Computed properties of CsK3BeBi2 (R3m)

This crystal was modelled from Cs4BeAs2 (R-3m; itself a constructed crystal) by replacing As by Bi, then replacing 75% of the Cs by K in an ordered pattern.

The geometry is from HSE06 (our DFT code, 420 eV cutoff) under symmetry constraints. Values from r2SCAN (our DFT code) and the machine-learned potential PET-OMat-S follow a separate relaxation.

Computing times, on virtual CPUs of a shared Intel Xeon server
Method | k-points | One run
HSE06 (our DFT code) | 5×5×5 | 2.5 min on 4 CPUs
r2SCAN (our DFT code) | 5×5×5 | 2.6 min on 1 CPU
PET-OMat-S | n/a | under 1 s on 1 CPU
One run is the wall time to compute the 7-atom cell from scratch, at fixed geometry with those k-points, plus any analysis of its bands, orbitals and charges, which differs between methods.

Spin-orbit coupling is left out of the properties listed below, though the crystal holds Bi.

data_CsK3BeBi2
_symmetry_space_group_name_H-M 'R3m'
_symmetry_Int_Tables_number 160
_cell_length_a 6.236
_cell_length_b 6.236
_cell_length_c 28.259
_cell_angle_alpha 90
_cell_angle_beta 90
_cell_angle_gamma 120
loop_
_atom_site_label
_atom_site_fract_x
_atom_site_fract_y
_atom_site_fract_z
Be1 0 0 0.996
Bi1 0 0 0.0794
Bi2 0 0 0.9134
K1 0 0 0.2086
K2 0 0 0.7902
K3 0 0 0.3787
Cs1 0 0 0.6337

Band gap (eV): HSE06 gives 1.09, r2SCAN gives 1.01
Formation energy (eV/atom): HSE06 gives −0.329, r2SCAN gives −0.398, PET-OMat-S gives −0.243
Volume per atom (Å³): HSE06 gives 45.32, r2SCAN gives 45.08, PET-OMat-S gives 46.10
Bulk modulus (GPa): PET-OMat-S gives 10

In HSE06 the gap is indirect. HLE16 in the program VASP disagrees on the band gap, giving 1.62 eV. PBEsol in our DFT code disagrees on the band gap, giving 0.64 eV.

At 0 K, HSE06 finds no imaginary vibration at the zone centre, though PBEsol in our DFT code finds a vibration that is very soft or unstable. Its HSE06 energy of mixing from Cs4BeBi2 and K4BeBi2 in the R-3m structure is +11 meV/atom.